Relaxed structures: Fm-3m NbC(100) on Pm-3m SrHg(100)

8 cells of NbC(100) on 5 of SrHg(100), with [010] along [012]; the film is strained by −1.4% and −1.4% in the plane and +0.5% along its normal. The learned potential PET-MAD placed the film on the substrate, for up to three pairs of terminations. DFT then relaxed up to 6 Å on each side of the interface, with the rest of the substrate held and the rest of the film rigid, and the same atoms of each slab alone.

The interface (48 C, 15 Hg, 48 Nb and 15 Sr atoms), relaxed in r2SCAN+rVV10:
126
Lattice="3.9486 7.8972 0 -7.8972 3.9486 0 0 0 38.4" pbc="T T F"
Hg -1.974 1.969 7.317
Hg -5.923 5.918 7.317
Hg -1.974 5.918 7.317
Hg 1.974 5.918 7.317
Hg -1.974 9.866 7.317
Sr -3.949 3.946 9.191
Sr -0.001 3.946 9.191
Sr -3.949 7.895 9.191
Sr 0 7.895 9.191
Sr 3.948 7.895 9.191
Hg -1.973 1.978 11.137
Hg -5.922 5.926 11.137
Hg -1.973 5.926 11.137
Hg 1.975 5.926 11.137
Hg -1.973 9.875 11.137
Sr 0.01 0.018 13.139
Sr -3.955 3.939 13.139
Sr 0.024 3.952 13.155
Sr -3.947 7.901 13.162
Sr -0.02 7.902 13.155
Hg -1.972 1.979 15.059
Hg -5.862 5.882 15.142
Hg -2.003 5.864 15.143
Hg 2.009 5.991 15.143
Hg -2.031 9.922 15.143
Sr 0.153 4.062 17.043
Sr -0.147 7.795 17.042
Sr -0.178 0.178 17.088
Sr -3.769 3.78 17.088
Sr -3.944 7.901 17.076
C -2.477 3.487 19.726
C -6.436 5.421 19.745
C -3.47 6.445 19.713
C 2.492 8.38 19.727
C -4.412 9.371 19.712
C -1.445 10.395 19.744
C 0.487 4.437 19.759
C -0.472 7.43 19.76
Nb -1.516 5.466 19.927
Nb 1.531 6.4 19.927
Nb -0.51 2.451 19.99
Nb -5.452 7.379 19.997
Nb -2.431 8.437 19.996
Nb 0.526 9.415 19.989
Nb -4.473 4.482 20.058
Nb -3.409 11.335 20.058
C -1.48 5.448 22.045
C 1.495 6.419 22.045
C -0.495 2.475 22.078
Nb -2.449 3.481 22.145
C -4.442 4.462 22.118
Nb 0.482 4.47 22.105
C -5.431 7.411 22.083
Nb -0.466 7.397 22.104
C -2.45 8.405 22.083
Nb 2.464 8.385 22.145
C 0.511 9.392 22.077
C -3.44 11.354 22.118
Nb -6.428 5.455 22.184
Nb -3.431 6.445 22.15
Nb -4.45 9.371 22.15
Nb -1.453 10.36 22.183
Nb -0.487 2.471 24.323
Nb -4.44 4.452 24.335
Nb -1.481 5.437 24.309
Nb 1.496 6.429 24.309
Nb -5.42 7.41 24.326
Nb -2.462 8.406 24.326
Nb 0.502 9.396 24.323
Nb -3.442 11.363 24.335
C -2.462 3.468 24.385
C 0.5 4.452 24.379
C -6.412 5.439 24.395
C -3.447 6.428 24.383
C -0.485 7.415 24.379
C 2.477 8.399 24.385
C -4.434 9.388 24.383
C -1.47 10.377 24.395
C -0.486 2.478 26.628
Nb -2.46 3.466 26.628
C -4.434 4.453 26.628
Nb 0.501 4.453 26.628
Nb -6.409 5.44 26.628
C -1.473 5.44 26.628
Nb -3.447 6.427 26.628
C 1.488 6.427 26.628
C -5.422 7.414 26.628
Nb -0.486 7.414 26.628
C -2.46 8.401 26.628
Nb 2.476 8.401 26.628
Nb -4.434 9.389 26.628
C 0.501 9.389 26.628
Nb -1.473 10.376 26.628
C -3.447 11.363 26.628
Nb -0.486 2.479 28.829
Nb -4.435 4.453 28.829
Nb -1.473 5.44 28.829
Nb 1.488 6.428 28.829
Nb -5.422 7.415 28.829
Nb -2.461 8.402 28.829
Nb 0.501 9.389 28.829
Nb -3.448 11.363 28.829
C -2.459 3.466 28.884
C 0.502 4.453 28.884
C -6.408 5.44 28.884
C -3.447 6.427 28.884
C -0.485 7.414 28.884
C 2.476 8.401 28.884
C -4.434 9.389 28.884
C -1.472 10.376 28.884
Nb -2.457 3.469 30.962
Nb 0.504 4.456 30.962
Nb -6.406 5.443 30.962
Nb -3.445 6.431 30.962
Nb -0.483 7.418 30.962
Nb 2.478 8.405 30.962
Nb -4.432 9.392 30.962
Nb -1.47 10.379 30.962
C -0.482 2.48 31.191
C -4.431 4.454 31.191
C -1.47 5.441 31.191
C 1.492 6.429 31.191
C -5.418 7.416 31.191
C -2.457 8.403 31.191
C 0.505 9.39 31.191
C -3.444 11.364 31.191

The strained slab of Fm-3m NbC(100) alone (48 C and 48 Nb atoms), relaxed in r2SCAN+rVV10:
96
Lattice="3.9486 7.8972 0 -7.8972 3.9486 0 0 0 25.6" pbc="T T F"
C -2.457 3.467 7.11
C 0.505 4.454 7.11
C -6.405 5.441 7.11
C -3.444 6.429 7.11
C -0.482 7.416 7.11
C 2.479 8.403 7.11
C -4.431 9.39 7.11
C -1.469 10.377 7.11
Nb -0.482 2.481 7.303
Nb -4.431 4.455 7.303
Nb -1.469 5.442 7.303
Nb 1.492 6.429 7.303
Nb -5.418 7.417 7.303
Nb -2.456 8.404 7.303
Nb 0.505 9.391 7.303
Nb -3.444 11.365 7.303
C -0.482 2.48 9.388
C -4.431 4.455 9.388
C -1.469 5.442 9.388
C 1.492 6.429 9.388
C -5.418 7.416 9.388
C -2.457 8.403 9.388
C 0.505 9.39 9.388
C -3.444 11.365 9.388
Nb -2.457 3.467 9.452
Nb 0.505 4.455 9.452
Nb -6.405 5.442 9.452
Nb -3.444 6.429 9.452
Nb -0.482 7.416 9.452
Nb 2.479 8.403 9.452
Nb -4.431 9.39 9.452
Nb -1.469 10.377 9.452
Nb -0.482 2.481 11.628
Nb -4.431 4.455 11.628
Nb -1.469 5.442 11.628
Nb 1.492 6.429 11.628
Nb -5.418 7.416 11.628
Nb -2.457 8.403 11.628
Nb 0.505 9.391 11.628
Nb -3.444 11.365 11.628
C -2.457 3.467 11.69
C 0.505 4.454 11.69
C -6.405 5.441 11.69
C -3.444 6.429 11.69
C -0.482 7.416 11.69
C 2.479 8.403 11.69
C -4.431 9.39 11.69
C -1.469 10.377 11.69
C -0.482 2.48 13.936
Nb -2.456 3.467 13.936
C -4.431 4.455 13.936
Nb 0.505 4.455 13.936
Nb -6.405 5.442 13.936
C -1.469 5.442 13.936
Nb -3.443 6.429 13.936
C 1.492 6.429 13.936
C -5.418 7.416 13.936
Nb -0.482 7.416 13.936
C -2.456 8.403 13.936
Nb 2.479 8.403 13.936
Nb -4.431 9.39 13.936
C 0.505 9.39 13.936
Nb -1.469 10.377 13.936
C -3.443 11.365 13.936
Nb -0.482 2.481 16.137
Nb -4.431 4.455 16.137
Nb -1.47 5.442 16.137
Nb 1.492 6.429 16.137
Nb -5.418 7.416 16.137
Nb -2.457 8.404 16.137
Nb 0.505 9.391 16.137
Nb -3.444 11.365 16.137
C -2.456 3.467 16.192
C 0.506 4.455 16.192
C -6.404 5.442 16.192
C -3.443 6.429 16.192
C -0.481 7.416 16.192
C 2.48 8.403 16.192
C -4.43 9.39 16.192
C -1.468 10.377 16.192
Nb -2.454 3.471 18.27
Nb 0.508 4.458 18.27
Nb -6.402 5.445 18.27
Nb -3.441 6.433 18.27
Nb -0.479 7.42 18.27
Nb 2.482 8.407 18.27
Nb -4.428 9.394 18.27
Nb -1.467 10.381 18.27
C -0.479 2.482 18.499
C -4.427 4.456 18.499
C -1.466 5.443 18.499
C 1.495 6.43 18.499
C -5.415 7.417 18.499
C -2.453 8.405 18.499
C 0.508 9.392 18.499
C -3.44 11.366 18.499

The interface (48 C, 15 Hg, 48 Nb and 15 Sr atoms), relaxed in r2SCAN+rVV10:
126
Lattice="3.9486 7.8972 0 -7.8972 3.9486 0 0 0 38.4" pbc="T T F"
Sr -3.948 3.946 7.492
Sr 0.001 3.946 7.492
Sr -3.948 7.894 7.492
Sr 0.001 7.894 7.492
Sr -3.948 11.843 7.492
Hg -1.974 1.975 9.351
Hg -5.922 5.923 9.351
Hg -1.974 5.923 9.351
Hg 1.975 5.923 9.351
Hg -1.974 9.872 9.351
Sr -7.896 3.947 11.379
Sr -3.948 3.947 11.379
Sr 0.001 3.947 11.379
Sr -3.948 7.896 11.379
Sr 0.001 7.896 11.379
Hg -1.982 1.974 13.287
Hg -5.874 5.938 13.366
Hg 1.995 5.883 13.355
Hg -2.004 5.957 13.393
Hg -2.002 9.843 13.371
Sr 0.054 3.88 15.287
Sr 3.884 7.835 15.289
Sr -0.042 7.966 15.333
Sr -3.885 3.988 15.35
Sr -3.963 7.87 15.794
Hg -1.787 5.733 17.089
Hg -6.181 5.765 17.136
Hg 1.827 6.11 17.14
Hg -1.822 10.027 17.117
Hg -1.931 1.943 17.191
C -1.981 1.826 19.63
C 0.978 2.821 19.626
C -5.928 3.801 19.601
C -2.975 4.786 19.625
C -0.007 5.775 19.601
C 2.961 6.766 19.628
C -3.954 7.751 19.591
C -0.99 8.731 19.627
Nb 0.013 0.839 19.754
Nb -3.972 2.81 19.752
Nb -0.997 3.827 19.752
Nb 1.965 4.745 19.763
Nb -4.895 5.768 19.769
Nb -1.981 6.805 19.772
Nb 0.98 7.738 19.754
Nb -3.01 9.72 19.768
C -0.007 0.839 21.87
Nb -1.981 1.827 21.908
C -3.954 2.814 21.872
Nb 0.977 2.809 21.929
Nb -5.928 3.8 21.934
C -0.992 3.801 21.87
Nb -2.961 4.782 21.938
C 1.966 4.783 21.889
C -4.937 5.772 21.893
Nb -0.004 5.776 21.935
C -1.979 6.767 21.899
Nb 2.95 6.764 21.931
C 0.981 7.751 21.873
Nb -0.991 8.744 21.937
C -2.973 9.724 21.894
Nb -3.957 7.749 21.954
Nb 0.004 0.845 24.123
Nb -3.965 2.808 24.123
Nb -1 3.811 24.122
Nb 1.967 4.775 24.128
Nb -4.929 5.772 24.13
Nb -1.98 6.773 24.132
Nb 0.986 7.739 24.124
Nb -2.978 9.723 24.13
C -1.979 1.826 24.183
C 0.98 2.81 24.19
C -5.93 3.801 24.186
C -2.966 4.786 24.193
C -0.006 5.775 24.187
C 2.953 6.763 24.191
C -3.955 7.749 24.194
C -0.992 8.737 24.193
C -0.006 0.838 26.433
Nb -1.98 1.825 26.433
C -3.955 2.813 26.433
Nb 0.981 2.813 26.433
Nb -5.929 3.8 26.433
C -0.993 3.8 26.433
Nb -2.968 4.787 26.433
C 1.968 4.787 26.433
C -4.942 5.774 26.433
Nb -0.006 5.774 26.433
C -1.98 6.761 26.433
Nb 2.955 6.761 26.433
Nb -3.955 7.748 26.433
C 0.981 7.749 26.433
Nb -0.993 8.736 26.433
C -2.968 9.723 26.433
Nb -0.006 0.839 28.634
Nb -3.955 2.813 28.634
Nb -0.994 3.8 28.634
Nb 1.968 4.787 28.634
Nb -4.942 5.774 28.634
Nb -1.981 6.762 28.634
Nb 0.981 7.749 28.634
Nb -2.968 9.723 28.634
C -1.98 1.825 28.689
C 0.982 2.813 28.689
C -5.928 3.8 28.689
C -2.967 4.787 28.689
C -0.006 5.774 28.689
C 2.956 6.761 28.689
C -3.954 7.748 28.689
C -0.993 8.736 28.689
Nb -1.978 1.829 30.767
Nb 0.984 2.816 30.767
Nb -5.926 3.803 30.767
Nb -2.965 4.791 30.767
Nb -0.003 5.778 30.767
Nb 2.958 6.765 30.767
Nb -3.952 7.752 30.767
Nb -0.991 8.739 30.767
C -0.003 0.84 30.996
C -3.952 2.814 30.996
C -0.99 3.801 30.996
C 1.971 4.788 30.996
C -4.939 5.776 30.996
C -1.977 6.763 30.996
C 0.984 7.75 30.996
C -2.964 9.724 30.996
